Relaxed structures: amorphous SiO2/HfO2 with an oxide layer of 75% Al and 25% In

Each slab has the added oxide between SiO2 below and HfO2 above. Learned potentials melted, quenched and relaxed it. DFT then relaxed only its middle, for up to 12 steps.

A slab (Al6Hf24In2O108Si24), relaxed in r2SCAN:
164
Lattice="10.5 0 0 0 10.5 0 0 0 29" pbc="T T F"
O 6.974 1.133 5.311
O 1.548 0.157 5.536
O 4.211 0.313 5.492
O 9.504 0.503 5.501
O 8.792 3.213 5.501
Si 8.408 1.641 5.9
O 10.424 8.464 6.029
O 9.564 5.928 6.149
Si 5.689 0.572 6.162
Si 2.854 0.858 6.208
Si 0.152 10.073 6.195
O 3.076 2.492 6.283
Si 8.686 4.574 6.446
O 7.142 5.053 6.428
O 6.045 9.573 6.656
Si 9.586 7.378 6.926
O 4.683 4.481 7.045
O 8.088 7.968 7.026
O 5.433 1.809 7.199
Si 4.251 2.934 7.344
O 8.391 1.663 7.535
Si 5.97 5.375 7.492
O 5.741 6.997 7.571
Si 6.633 8.383 7.569
O 2.651 0.529 7.818
O 0.215 10.229 7.83
O 0.504 2.255 7.873
O 9.149 4.119 7.94
Si 9.465 2.589 8.337
Si 1.196 0.878 8.452
O 10.138 7.206 8.46
O 3.826 2.789 8.884
O 6.43 4.784 8.928
O 6.766 9.087 9.011
Si 5.295 3.711 9.715
O 9.024 2.325 9.878
O 1.338 0.942 10.008
Si 9.968 7.384 10.039
O 6.375 2.673 10.333
O 8.452 7.746 10.415
O 0.307 8.7 10.542
Si 7.116 8.627 10.584
O 10.426 5.965 10.68
O 4.615 4.643 10.815
Si 7.894 2.79 10.955
O 0.663 3.291 11.15
Si 1.236 1.777 11.37
O 7.078 10.047 11.358
O 2.264 5.432 11.527
Si 0.745 4.888 11.557
O 6.264 7.681 11.607
O 8.305 4.128 11.733
O 2.651 1.887 12.042
Si 0.301 9.44 11.977
Si 3.765 5.225 12.057
O 0.317 0.64 12.187
O 7.912 1.741 12.246
Si 6.806 0.57 12.571
O 5.331 1.132 12.72
O 4.318 6.596 12.704
O 1.669 8.884 12.664
O 9.535 9.079 12.878
O 0.221 4.888 13.084
Si 5.849 7.089 13.075
Al 3.733 1.402 13.232
O 3.8 4.09 13.213
In 8.853 3.634 13.637
O 6.576 5.737 13.624
O 7.278 0.072 14.058
O 3.182 10.442 14.097
Si 2.186 9.138 14.152
In 9.504 0.018 14.292
O 6.033 8.166 14.321
Al 0.614 5.431 14.718
O 3.396 2.275 14.824
Si 3.433 3.95 14.802
O 2.949 7.939 14.846
O 9.366 1.9 15.012
Al 6.251 4.796 15.037
O 7.267 3.392 15.112
O 2.043 4.595 15.206
O 9.564 4.8 15.242
O 1.011 9.718 15.21
O 0.454 7.045 15.299
O 4.696 4.435 15.627
Hf 6.674 9.515 15.692
O 8.786 9.192 15.884
Hf 3.2 0.692 16.141
Al 8.086 2.269 16.22
O 4.581 9.627 16.322
O 7.075 5.701 16.433
Al 3.607 8.068 16.424
Hf 0.004 8.362 16.56
Al 8.782 5.096 16.719
O 7.02 0.952 16.81
O 4.638 6.785 16.905
Si 6.153 6.722 17.327
O 1.763 0.825 17.433
O 4.281 1.631 17.45
O 8.935 3.45 17.474
O 9.522 6.472 17.545
O 6.704 8.266 17.461
O 2.275 8.281 17.63
O 2.714 3.38 18.404
O 9.933 8.786 18.607
Hf 5.796 1.279 18.658
O 6.621 3.065 18.838
O 6.378 6.303 18.868
Hf 2.665 1.456 19.089
O 3.913 10.25 19.169
Hf 9.703 3.405 19.413
O 0.533 5.005 19.414
O 6.884 10.261 19.444
Hf 9.803 6.679 19.483
Hf 6.364 8.425 19.631
Hf 2.715 8.752 19.581
O 9.105 1.493 19.695
Hf 2.468 4.416 19.907
Hf 6.239 4.584 19.937
O 8.454 4.913 19.901
Hf 9.875 10.158 20.003
O 1.301 10.345 19.979
O 4.35 5.021 20.099
O 4.507 2.054 20.204
O 1.144 2.553 20.216
O 1.093 7.442 20.235
O 4.488 7.826 20.178
O 8.135 7.665 20.273
O 2.813 3.572 21.833
O 6.324 3.57 21.835
O 9.821 3.572 21.836
O 2.817 8.819 21.828
O 6.325 8.819 21.83
O 9.819 8.82 21.829
O 2.815 1.043 22.027
O 6.321 1.042 22.025
O 9.817 1.043 22.03
O 2.819 6.292 22.028
O 6.317 6.29 22.024
O 9.816 6.291 22.028
Hf 1.067 2.159 22.319
Hf 4.568 2.156 22.312
Hf 8.069 2.16 22.317
Hf 1.067 7.406 22.31
Hf 4.569 7.406 22.313
Hf 8.068 7.408 22.311
Hf 2.816 4.82 23.419
Hf 6.317 4.822 23.419
Hf 9.817 4.821 23.422
Hf 2.816 10.067 23.415
Hf 6.32 10.071 23.415
Hf 9.817 10.068 23.416
O 1.066 0.714 23.845
O 4.568 0.715 23.837
O 8.067 0.717 23.844
O 1.069 3.524 23.795
O 4.564 3.525 23.783
O 8.072 3.526 23.794
O 1.066 5.968 23.843
O 4.569 5.968 23.845
O 8.064 5.969 23.842
O 1.07 8.771 23.785
O 4.569 8.774 23.783
O 8.071 8.774 23.786

A slab (Al6Hf24In2O108Si24), relaxed in r2SCAN:
164
Lattice="10.5 0 0 0 10.5 0 0 0 29" pbc="T T F"
O 3.003 5.303 5.409
O 2.218 7.992 5.442
O 0.328 6.162 5.642
O 0.389 10.054 5.679
Si 1.937 6.441 5.947
O 3.007 0.001 5.971
O 3.948 2.685 5.962
O 8.006 0.011 6.1
O 5.602 4.932 6.189
O 9.13 8.247 6.168
Si 1.809 9.397 6.204
Si 4.059 4.326 6.255
O 8.254 5.712 6.406
Si 9.542 6.713 6.52
Si 9.46 9.825 6.463
Si 3.913 1.186 6.681
O 5.473 0.71 6.837
Si 6.841 5.403 7.186
Si 6.946 0.243 7.343
O 2.064 6.485 7.572
O 3.537 4.511 7.735
O 1.465 8.93 7.767
O 6.519 6.773 8.009
O 10.076 6.903 8.046
O 9.767 10.467 7.953
O 3.166 1.264 8.127
O 7.048 4.171 8.241
O 6.835 9.361 8.213
O 7.665 1.368 8.294
Si 1.074 7.456 8.407
Si 9.141 1.09 8.969
Si 6.793 7.977 9.068
O 10.055 2.446 9.205
Si 3.408 4.695 9.306
O 1.906 4.126 9.582
Si 3.081 0.8 9.677
O 4.771 3.947 9.824
Si 6.405 3.937 9.755
O 3.608 6.199 9.888
O 8.141 7.876 9.949
O 1.223 7.319 9.971
O 4.637 0.89 10.092
Si 0.897 2.941 10.126
O 5.596 7.907 10.149
O 2.602 9.823 10.169
O 1.911 1.703 10.323
O 9.024 0.408 10.437
O 6.734 2.526 10.471
O 7.037 5.099 10.737
Si 4.457 7.069 10.957
Si 5.662 1.495 11.176
Si 0.873 7.06 11.519
Si 8.49 7.673 11.483
O 6.636 0.249 11.633
O 0.422 3.477 11.568
O 9.786 6.79 11.662
Si 2.536 9.322 11.723
Si 8.231 0.204 11.808
O 3.642 8.145 11.812
O 5.065 6.07 12.082
Si 6.573 5.541 12.245
O 1.607 5.808 12.168
O 1.156 8.528 12.164
O 4.814 2.139 12.322
O 8.612 9.124 12.271
O 7.428 6.993 12.554
O 2.681 0.014 12.774
Si 1.22 4.304 12.77
O 8.719 1.116 13.023
O 2.618 3.627 13.146
O 6.879 4.549 13.415
Al 3.841 2.498 13.688
O 0.122 4.471 13.928
In 8.222 8.287 14.342
In 1.635 0.053 14.515
Si 8.681 0.852 14.649
O 5.269 2.425 14.844
O 9.832 7.274 14.889
O 7.589 10.078 14.944
O 10.154 0.289 15.006
O 2.788 1.722 14.969
Al 10.031 5.431 15.219
Hf 6.709 3.921 15.342
O 7.824 1.987 15.394
O 2.062 8.678 15.436
O 5.222 5.086 15.806
O 4.853 9.593 15.832
O 8.449 5 15.886
Hf 5.811 0.796 16.094
O 1.022 5.939 16.122
Al 0.69 7.694 16.067
Al 3.578 8.596 16.489
Al 3.115 2.401 16.559
O 4.596 1.801 17.292
O 2.94 4.032 17.343
O 3.66 7.028 17.427
O 0.156 8.645 17.437
O 6.636 3.714 17.503
O 2.067 1.558 17.66
O 6.907 0.732 17.778
O 10.069 3.744 17.771
Hf 4.852 5.218 17.761
O 6.617 6.348 17.873
O 2.933 9.411 17.896
O 9.903 6.22 17.968
O 9.847 0.757 18.08
Hf 1.155 4.977 18.069
Hf 8.267 4.987 18.128
Hf 1.185 10.295 18.318
Al 8.311 0.03 18.549
O 8.27 8.833 18.974
Hf 6.355 2.329 19.217
O 4.743 3.706 19.262
Hf 10.084 7.663 19.314
Hf 3.113 2.419 19.374
Hf 10.037 2.429 19.361
Hf 6.524 7.65 19.423
Hf 3.252 7.938 19.379
O 5.012 8.87 19.409
O 8.209 3.516 19.504
O 1.357 3.587 19.559
O 1.425 6.359 19.56
O 4.731 6.357 19.746
O 1.23 8.888 19.767
O 1.272 1.077 19.912
O 8.19 1.084 19.921
O 4.737 1.222 19.89
O 8.294 6.349 19.852
O 3.028 2.259 21.488
O 6.525 2.259 21.485
O 10.026 2.261 21.486
O 3.028 7.506 21.472
O 6.532 7.51 21.471
O 10.035 7.507 21.469
O 3.031 4.977 21.672
O 6.53 4.98 21.664
O 10.03 4.979 21.669
O 3.029 10.231 21.676
O 6.528 10.233 21.68
O 10.031 10.233 21.674
Hf 1.28 0.847 21.968
Hf 4.779 0.848 21.972
Hf 8.28 0.848 21.969
Hf 1.281 6.094 21.952
Hf 4.78 6.096 21.951
Hf 8.28 6.097 21.95
Hf 3.03 3.512 23.07
Hf 6.529 3.515 23.065
Hf 10.028 3.513 23.068
Hf 3.029 8.755 23.06
Hf 6.53 8.757 23.061
Hf 10.031 8.756 23.057
O 1.275 2.214 23.442
O 4.781 2.217 23.445
O 8.277 2.219 23.441
O 1.279 7.458 23.428
O 4.783 7.463 23.423
O 8.282 7.464 23.423
O 1.28 4.657 23.485
O 4.781 4.661 23.486
O 8.277 4.663 23.484
O 1.28 9.9 23.489
O 4.776 9.904 23.495
O 8.283 9.905 23.49

A slab (Al6Hf24In2O108Si24), relaxed in r2SCAN:
164
Lattice="10.5 0 0 0 10.5 0 0 0 28" pbc="T T F"
O 5.545 3.432 5.027
O 0.218 3.483 5.023
O 7.656 1.917 5.096
O 2.867 2.865 5.061
O 0.972 0.906 5.159
O 0.403 8.743 5.216
O 8.999 10.304 5.216
O 10.279 6.094 5.333
O 8.203 4.44 5.432
Si 1.363 2.436 5.55
Si 7.058 3.302 5.644
O 2.228 7.192 5.746
Si 0.024 10.211 5.737
Si 9.795 4.607 5.783
Si 4.264 2.882 5.907
Si 7.805 0.562 5.961
Si 0.621 7.326 5.956
O 6.435 10.212 5.957
O 4.045 9.175 6.206
O 4.459 1.349 6.436
Si 5.028 10.358 6.739
Si 3.308 7.849 6.754
O 4.31 6.599 7.044
O 1.403 2.57 7.171
O 6.815 3.069 7.215
O 4.238 3.925 7.164
O 10.083 4.404 7.395
O 0.079 10.281 7.375
O 8.265 0.832 7.506
O 0.199 7.421 7.541
O 2.075 5.135 7.576
Si 3.682 5.298 7.798
Si 1.043 3.939 7.971
O 2.537 8.238 8.143
O 5.268 10.115 8.318
Si 9.358 0.05 8.427
O 6.551 7.323 8.717
O 8.662 9.085 8.684
Si 6.99 3.181 8.834
Si 1.118 7.872 8.853
O 6.928 4.777 9.048
O 3.952 5.621 9.363
O 5.737 2.39 9.486
O 8.437 2.847 9.54
O 1.103 3.84 9.537
Si 7.577 8.314 9.524
O 9.636 0.702 9.829
Si 6.736 6.119 9.826
O 1.726 6.773 9.914
O 0.533 8.963 9.915
Si 5.099 9.597 9.87
O 4.207 8.239 10.139
O 3.102 2.292 10.292
Si 3.323 6.862 10.251
O 6.633 9.291 10.393
O 8.104 6.993 10.452
Si 9.342 2.051 10.649
Si 4.691 1.97 10.696
O 4.612 0.335 10.759
Si 1.751 3.036 10.766
O 5.84 5.991 11.105
O 0.356 2.345 11.264
Si 0.595 9.011 11.618
O 3.413 6.372 11.826
O 8.458 2.031 12.017
O 5.213 2.674 12.007
O 2.21 3.967 11.977
O 2.135 8.782 12.023
O 9.046 4.592 12.057
O 10.149 7.774 12.124
O 0.039 10.368 12.285
Hf 8.789 6.47 12.572
Al 5.191 6.352 12.653
Si 2.848 5.141 12.817
Si 8.535 3.353 12.995
O 4.375 4.868 13.397
O 6.882 6.624 13.38
O 7.116 3.8 13.647
Al 5.121 3.155 13.712
O 4.687 7.805 13.683
O 1.799 5.665 13.845
In 0.042 1.069 13.906
In 2.793 8.646 13.915
O 3.92 2.011 14.212
O 9.511 2.927 14.231
O 9.373 6.052 14.425
Al 6.248 7.89 14.529
O 7.264 9.204 14.706
Al 0.567 6.215 14.939
O 1.187 7.849 15.049
O 2.211 10.238 15.115
Al 2.825 1.406 15.342
O 1.222 2.203 15.296
O 9.857 10.28 15.361
O 5.611 3.659 15.453
Hf 7.176 4.935 15.473
O 6.221 6.689 15.819
Al 8.319 9.648 15.96
O 0.824 5.277 16.411
Hf 10.474 3.296 16.482
Hf 0.708 9.165 16.48
O 8.685 4.62 16.756
O 9.334 8.399 16.894
O 3.443 1.79 16.959
O 9.358 1.821 17.067
O 3.674 5.149 17.122
O 4.229 8.375 17.116
Hf 4.95 3.192 17.354
O 7.477 10.059 17.462
O 6.291 4.834 17.615
Hf 5.123 6.657 17.601
O 1.528 7.531 17.784
O 6.415 2.096 17.891
O 1.628 10.28 17.914
Hf 2 5.458 18.049
O 1.284 3.379 18.065
Hf 8.146 1.444 18.523
O 6.816 7.127 18.585
Hf 8.297 8.545 18.642
Hf 2.999 8.728 18.612
Hf 8.025 5.169 18.698
Hf 2.534 1.585 18.765
O 3.868 3.145 19.094
O 9.285 6.712 19.07
O 3.724 6.814 19.125
O 3.808 0.004 19.163
O 8.796 3.373 19.157
O 9.229 10.292 19.194
O 0.462 1.592 20.726
O 5.711 1.591 20.724
O 0.463 5.092 20.727
O 5.713 5.093 20.727
O 0.463 8.591 20.726
O 5.713 8.591 20.727
O 3.184 1.589 20.921
O 8.434 1.589 20.92
O 3.184 5.088 20.921
O 8.435 5.088 20.922
O 3.185 8.587 20.922
O 8.434 8.588 20.922
Hf 4.298 3.338 21.209
Hf 9.55 3.338 21.21
Hf 4.299 6.838 21.211
Hf 9.549 6.839 21.21
Hf 4.298 10.338 21.209
Hf 9.548 10.339 21.209
Hf 1.712 1.587 22.31
Hf 6.961 1.587 22.31
Hf 1.712 5.087 22.312
Hf 6.963 5.087 22.311
Hf 1.713 8.585 22.311
Hf 6.962 8.586 22.31
O 0.416 3.341 22.684
O 2.858 3.337 22.735
O 5.667 3.341 22.682
O 8.108 3.337 22.734
O 0.416 6.842 22.686
O 2.857 6.835 22.734
O 5.666 6.841 22.685
O 8.107 6.836 22.734
O 0.417 10.341 22.683
O 2.858 10.337 22.732
O 5.666 10.342 22.683
O 8.108 10.337 22.733

A slab (Al6Hf24In2O108Si24), relaxed in r2SCAN:
164
Lattice="10.5 0 0 0 10.5 0 0 0 29" pbc="T T F"
O 1.528 5.65 5.448
O 10.086 7.745 5.548
O 2.357 2.89 5.649
O 7.409 8.107 5.636
O 4.692 8.739 5.589
O 2.846 0.21 5.697
O 0.362 1.265 5.723
O 3.949 4.829 6.073
Si 0.961 7.053 6.13
O 2.122 8.178 6.068
O 8.904 10.155 6.117
Si 1.901 1.433 6.211
Si 2.369 4.428 6.203
O 8.444 2.309 6.349
Si 8.849 8.543 6.269
Si 3.306 9.261 6.295
O 6.804 4.389 6.362
Si 5.981 8.136 6.399
Si 9.491 1.085 6.569
Si 5.364 5.053 6.843
O 5.612 6.641 6.883
Si 8.04 3.655 7.172
O 9.398 4.539 7.424
O 0.579 6.617 7.647
O 1.598 4.3 7.659
O 6.166 9.104 7.707
O 1.927 1.31 7.844
O 8.875 8.168 7.843
O 3.611 9.394 7.895
O 9.86 1.13 8.156
Si 0.256 5.11 8.162
O 5.057 4.369 8.274
O 7.438 3.297 8.649
Si 4.966 9.235 8.786
Si 0.757 1.27 8.961
Si 6.027 3.695 9.363
Si 8.59 7.92 9.402
O 7.904 6.468 9.618
O 4.726 7.877 9.613
O 0.168 4.971 9.745
O 5.079 10.439 9.801
O 5.248 2.43 9.935
O 0.756 10.434 9.926
O 1.172 2.395 10.09
O 10.017 7.915 10.137
O 2.09 7.484 10.188
O 7.701 9.025 10.18
O 6.292 4.655 10.607
Si 5.582 1.108 10.76
Si 3.597 7.756 10.76
Si 7.478 5.657 10.978
O 7.136 0.879 11.091
Si 0.761 7.593 11.078
Si 10.321 4.908 11.321
O 8.742 4.765 11.488
O 3.999 6.371 11.488
Si 7.798 9.964 11.514
Si 0.366 10.29 11.495
Si 1.42 2.454 11.716
O 3.567 9.001 11.767
O 9.316 10.365 11.806
O 0.417 6.278 11.954
O 0.891 8.869 12.117
O 4.908 1.152 12.208
O 0.534 3.725 12.158
O 7.039 6.593 12.161
O 1.008 1.012 12.328
O 2.853 2.666 12.459
O 7.185 9.288 12.845
Si 4.079 6.368 13.079
Si 3.881 1.708 13.291
Al 6.628 7.723 13.328
O 4.526 4.943 13.52
O 2.609 6.791 13.699
O 4.917 7.641 13.706
In 3.037 9.038 13.759
O 3.438 0.485 14.226
O 4.634 2.587 14.499
Al 1.616 5.904 14.798
O 7.349 7.199 14.912
O 0.231 6.821 15.009
Al 4.309 4.26 15.062
O 2.604 4.692 15.584
O 1.941 9.085 15.577
O 8.855 4.587 15.709
Al 7.408 5.55 15.71
Al 0.318 8.37 15.701
O 5.814 4.775 15.824
Al 7.607 8.754 15.753
O 9.281 9.268 15.81
O 6.178 9.817 15.799
In 5.414 1.297 15.935
O 6.652 2.487 17.185
O 4.13 0.42 17.43
O 0.652 3.134 17.435
O 4.014 3.094 17.361
Hf 9.534 4.415 17.535
O 0.676 5.655 17.52
O 7.485 8.201 17.452
O 0.505 8.309 17.496
O 0.553 0.317 17.635
O 7.486 5.5 17.573
O 4.08 8.39 17.558
O 4.047 5.585 17.73
Hf 2.333 9.536 17.72
O 7.603 0.153 17.813
Hf 2.323 4.333 17.82
Hf 5.687 4.297 17.904
Hf 5.78 9.492 17.947
Hf 9.356 9.635 18.005
O 9.08 2.858 18.817
Hf 7.418 1.726 19.032
Hf 0.521 1.773 19.004
Hf 4.009 1.753 19.081
Hf 0.552 6.949 19.098
Hf 7.559 6.903 19.106
Hf 4.032 7.013 19.112
O 2.262 8.146 19.239
O 2.312 2.895 19.303
O 9.276 8.133 19.349
O 2.384 0.345 19.432
O 9.334 5.588 19.426
O 5.841 8.087 19.386
O 5.692 0.34 19.518
O 5.718 2.922 19.455
O 2.257 5.607 19.54
O 9.371 0.446 19.588
O 5.851 5.599 19.552
O 0.544 1.508 21.197
O 4.045 1.507 21.199
O 7.547 1.51 21.198
O 0.547 6.756 21.196
O 4.045 6.757 21.194
O 7.545 6.759 21.196
O 0.549 4.231 21.393
O 4.047 4.23 21.393
O 7.547 4.232 21.392
O 0.551 9.482 21.394
O 4.048 9.48 21.394
O 7.547 9.482 21.393
Hf 2.3 0.096 21.684
Hf 5.798 0.096 21.683
Hf 9.299 0.095 21.681
Hf 2.298 5.345 21.681
Hf 5.798 5.346 21.68
Hf 9.298 5.346 21.679
Hf 0.548 2.759 22.782
Hf 4.048 2.76 22.783
Hf 7.548 2.76 22.782
Hf 0.549 8.009 22.781
Hf 4.047 8.008 22.781
Hf 7.546 8.01 22.78
O 2.296 1.467 23.153
O 5.797 1.467 23.153
O 9.298 1.463 23.154
O 2.298 3.908 23.21
O 5.798 3.908 23.208
O 9.298 3.905 23.204
O 2.3 6.717 23.15
O 5.796 6.716 23.151
O 9.296 6.714 23.151
O 2.298 9.157 23.212
O 5.797 9.157 23.209
O 9.298 9.154 23.204

A slab (Al6Hf24In2O108Si24), relaxed in r2SCAN:
164
Lattice="10.5 0 0 0 10.5 0 0 0 29" pbc="T T F"
O 2.196 9.582 5.437
O 3.457 1.497 5.576
O 4.907 9.695 5.595
O 2.229 6.995 5.722
O 3.56 4.339 5.819
O 10.252 8.343 5.952
Si 3.481 10.419 6.007
Si 1.383 8.343 6.155
O 7.583 8.795 6.207
Si 3.714 2.834 6.506
Si 2.72 5.62 6.485
O 10.402 2.577 6.717
Si 6.082 9.27 6.672
O 9.355 0.16 6.792
O 1.267 4.969 6.806
Si 9.071 9.065 6.863
O 5.261 2.635 7.026
O 6.335 0.138 7.487
Si 0.986 3.529 7.48
O 5.471 8.047 7.535
Si 9.438 1.567 7.573
O 2.467 2.821 7.603
O 3.37 10.364 7.647
O 7.912 2.169 7.725
O 3.667 6.087 7.732
Si 6.341 1.71 7.842
O 1.453 8.596 7.761
Si 4.519 7.212 8.544
O 9.073 8.654 8.451
Si 2.511 9.425 8.665
O 0.241 3.894 8.854
O 10.253 1.353 8.966
O 9.43 6.233 9.192
O 3.45 8.221 9.255
O 5.932 1.979 9.406
Si 8.835 7.623 9.652
Si 0.092 5.224 9.848
O 1.816 10.295 9.753
O 1.497 6.008 9.905
O 4.981 6.442 9.858
Si 0.866 1.062 10.111
O 7.343 7.186 10.12
O 6.506 4.443 10.248
O 1.803 2.291 10.556
Si 5.711 3.056 10.608
Si 6.34 6.019 10.666
O 9.687 8.394 10.772
O 4.138 3.244 10.978
In 2.625 6.999 11.223
O 10.119 4.809 11.383
O 0.247 0.497 11.458
Si 2.999 2.281 11.688
O 8.214 0.695 11.886
O 3.517 0.785 11.949
O 6.322 2.465 11.985
O 6.082 6.109 12.223
O 4.207 8.284 12.232
Si 10.005 8.065 12.314
Si 9.638 0.343 12.54
O 1.124 7.944 12.463
Si 6.876 1.137 12.67
O 9.047 6.816 12.66
Al 4.281 9.966 12.784
Si 9.613 5.289 12.888
O 5.936 10.414 12.92
O 3.151 6.179 13.04
O 2.426 2.901 13.087
Al 4.816 6.783 13.152
O 9.589 9.358 13.182
O 8.513 4.296 13.489
O 9.965 1.337 13.784
O 0.226 5.606 14.009
O 7.426 1.715 14.159
In 2.353 7.833 14.239
O 3.6 9.652 14.407
Si 2.522 3.103 14.704
Al 7.65 3.52 14.737
Si 8.847 1.25 14.947
O 3.836 4.016 14.949
O 5.053 6.512 14.882
O 6.303 4.233 15.447
O 2.52 1.659 15.489
O 1.31 3.736 15.544
Si 4.91 5.038 15.583
Al 0.771 5.353 15.612
O 8.974 10.331 15.644
Al 3.685 0.35 15.697
O 1.309 8.848 15.716
O 2.168 6.422 15.844
O 8.829 2.587 15.866
O 5.193 1.14 16.002
Al 10.491 9.781 16.282
O 10.422 5.99 17.143
O 4.574 5.375 17.178
O 3.089 0.111 17.364
O 0.229 0.645 17.41
Hf 1.77 7.434 17.512
O 7.36 0.751 17.685
Hf 5.625 1.914 17.709
O 7.251 5.973 17.691
O 3.702 8.081 17.713
O 7.174 8.444 17.72
O 10.387 8.603 17.671
Hf 1.944 1.907 17.835
O 3.718 2.89 17.793
O 7.229 3.235 17.791
O 0.226 3.138 17.875
Hf 8.924 2.056 18.032
Hf 5.529 7.137 18.013
Hf 8.841 7.168 18.076
O 2.036 5.764 18.748
O 5.286 0.46 19.092
Hf 3.782 4.477 19.091
Hf 3.619 9.718 19.109
Hf 7.173 9.892 19.147
Hf 0.314 4.633 19.166
Hf 7.176 4.611 19.233
Hf 0.203 9.969 19.276
O 1.901 0.638 19.446
O 9.026 0.567 19.471
O 5.387 5.835 19.51
O 9.086 5.789 19.46
O 1.83 8.524 19.511
O 5.472 3.294 19.637
O 1.998 3.356 19.646
O 5.423 8.516 19.619
O 8.921 3.298 19.672
O 8.893 8.503 19.666
O 0.188 4.433 21.31
O 3.687 4.431 21.311
O 7.189 4.433 21.31
O 0.188 9.681 21.292
O 3.684 9.68 21.292
O 7.187 9.681 21.294
O 0.189 1.91 21.501
O 3.692 1.907 21.5
O 7.191 1.909 21.502
O 0.188 7.154 21.493
O 3.689 7.155 21.495
O 7.189 7.154 21.494
Hf 1.941 3.024 21.797
Hf 5.44 3.023 21.797
Hf 8.94 3.025 21.796
Hf 1.939 8.272 21.777
Hf 5.439 8.272 21.776
Hf 8.939 8.27 21.777
Hf 0.19 0.435 22.88
Hf 3.69 0.433 22.88
Hf 7.191 0.435 22.881
Hf 0.189 5.691 22.89
Hf 3.688 5.692 22.89
Hf 7.188 5.691 22.891
O 1.94 9.646 23.245
O 5.438 9.646 23.244
O 8.942 9.644 23.245
O 1.94 1.585 23.316
O 5.442 1.584 23.319
O 8.94 1.584 23.318
O 1.937 4.399 23.265
O 5.439 4.4 23.265
O 8.938 4.399 23.266
O 1.938 6.841 23.31
O 5.439 6.842 23.312
O 8.938 6.84 23.312

A slab (Al6Hf24In2O108Si24), relaxed in r2SCAN:
164
Lattice="10.5 0 0 0 10.5 0 0 0 29" pbc="T T F"
O 2.8 1.732 5.403
O 3.78 4.45 5.496
O 2.109 9.531 5.636
O 5.702 6.305 5.751
O 2.849 6.98 5.828
Si 4.111 5.93 6.147
Si 3.501 2.99 6.185
O 8.087 7.658 6.222
Si 2.239 0.499 6.334
O 0.204 7.961 6.534
Si 1.842 8.138 6.477
O 8.111 5.045 6.624
Si 7.133 6.383 6.623
O 4.866 2.257 6.676
O 9.102 10.183 6.739
O 0.777 1.049 6.761
O 8.94 2.442 7.048
Si 9.228 8.556 6.991
Si 9.775 1.052 7.348
O 2.535 3.349 7.45
O 3.264 0.193 7.615
Si 8.142 3.76 7.649
O 4.159 5.885 7.771
O 6.579 3.515 7.927
O 2.259 8.384 8.046
Si 5.511 2.351 8.15
O 6.653 6.576 8.166
O 4.837 8.443 8.18
Si 3.508 9.333 8.509
Si 5.133 6.892 8.614
O 8.918 8.432 8.582
O 6.283 1.079 8.796
O 9.939 0.973 8.968
Si 2.794 3.078 9.019
O 4.367 2.756 9.219
O 8.663 4.085 9.16
O 1.871 1.915 9.547
O 2.402 4.48 9.768
Si 0.629 1.051 10.066
Si 8.592 8.502 10.148
O 3.822 9.692 10.068
Al 1.575 5.872 10.247
O 4.894 6.54 10.171
O 1.28 10.08 10.186
Si 6.874 0.763 10.285
O 7.636 9.821 10.345
Si 7.793 3.711 10.517
O 10.44 5.695 10.516
O 6.283 4.346 10.63
O 1.878 7.505 10.619
O 7.702 2.101 10.707
O 8.1 7.03 10.7
O 9.906 8.674 11.041
Si 1.013 8.777 11.115
O 5.632 0.66 11.311
Si 5.351 5.471 11.308
O 0.04 1.723 11.392
Si 9.178 5.987 11.454
Si 4.514 10.012 11.506
O 8.545 4.483 11.715
O 4.064 4.809 12.062
O 5.308 8.721 12.126
O 6.099 6.269 12.531
O 3.455 0.046 12.585
O 1.321 9.109 12.637
O 9.571 6.501 12.9
In 0.691 2.28 13.152
Si 5.919 7.718 13.214
Si 3.512 4.932 13.599
Si 2.24 10.034 13.587
O 2.82 6.355 13.844
O 2.495 3.676 13.897
O 7.301 8.1 14.04
O 1.512 0.813 14.222
Al 8.932 7.263 14.27
O 5.041 7.755 14.602
O 4.682 4.84 14.72
O 0.096 3.211 14.812
O 2.75 9.174 14.807
O 9.937 8.53 14.859
Al 3.28 7.581 14.994
O 8.747 0.436 15.365
In 6.244 3.946 15.39
Al 1.703 3.66 15.517
O 8.613 5.992 15.483
O 8.153 3.373 15.564
Al 9.643 4.508 15.595
O 0.948 5.245 15.822
Al 6.388 8.382 15.767
Si 9.29 9.522 15.909
O 5.894 1.997 16.037
O 7.962 8.817 16.591
Hf 8.017 1.67 16.716
O 3.064 7.241 16.738
O 5.357 9.443 16.656
O 2.239 2.571 16.828
O 6.327 6.985 16.855
O 10.327 9.837 17.163
Hf 4.84 0.779 17.253
O 9.942 2.003 17.376
O 6.271 4.68 17.389
O 9.662 4.655 17.4
O 3.046 4.902 17.514
O 2.937 10.444 17.477
Hf 1.273 6.162 17.613
O 10.013 7.172 17.643
Hf 1.143 0.966 17.673
Hf 4.652 6.205 17.744
Hf 8.174 6.211 17.675
O 6.722 0.549 17.885
O 4.602 2.44 18.63
O 7.981 2.578 18.678
Hf 6.606 9.212 18.774
Hf 9.85 3.43 18.928
Hf 2.852 3.513 18.893
O 4.745 7.759 18.94
Hf 9.925 8.777 18.948
Hf 3.074 8.979 18.904
Hf 6.311 3.55 19.028
O 1.637 7.639 18.953
O 7.989 7.682 19.022
O 1.189 2.361 19.21
O 1.125 4.933 19.269
O 4.72 4.972 19.428
O 8.13 4.989 19.381
O 8.391 10.113 19.422
O 1.153 10.175 19.351
O 4.756 10.255 19.36
O 2.963 3.807 21.026
O 6.463 3.806 21.027
O 9.963 3.808 21.029
O 2.963 9.056 21.026
O 6.463 9.056 21.027
O 9.962 9.058 21.025
O 2.963 1.083 21.222
O 6.464 1.084 21.224
O 9.963 1.084 21.223
O 2.963 6.334 21.224
O 6.465 6.333 21.223
O 9.964 6.335 21.22
Hf 1.212 5.221 21.511
Hf 4.713 5.221 21.511
Hf 8.214 5.221 21.511
Hf 1.212 10.471 21.508
Hf 4.713 10.471 21.511
Hf 8.212 10.472 21.51
Hf 2.963 2.557 22.609
Hf 6.463 2.558 22.611
Hf 9.963 2.557 22.611
Hf 2.964 7.807 22.611
Hf 6.465 7.806 22.61
Hf 9.964 7.806 22.609
O 1.212 1.411 23.034
O 4.713 1.411 23.035
O 8.214 1.412 23.036
O 1.216 3.852 22.983
O 4.709 3.852 22.984
O 8.21 3.853 22.985
O 1.212 6.661 23.036
O 4.714 6.661 23.035
O 8.216 6.66 23.036
O 1.211 9.102 22.982
O 4.713 9.101 22.984
O 8.212 9.101 22.983
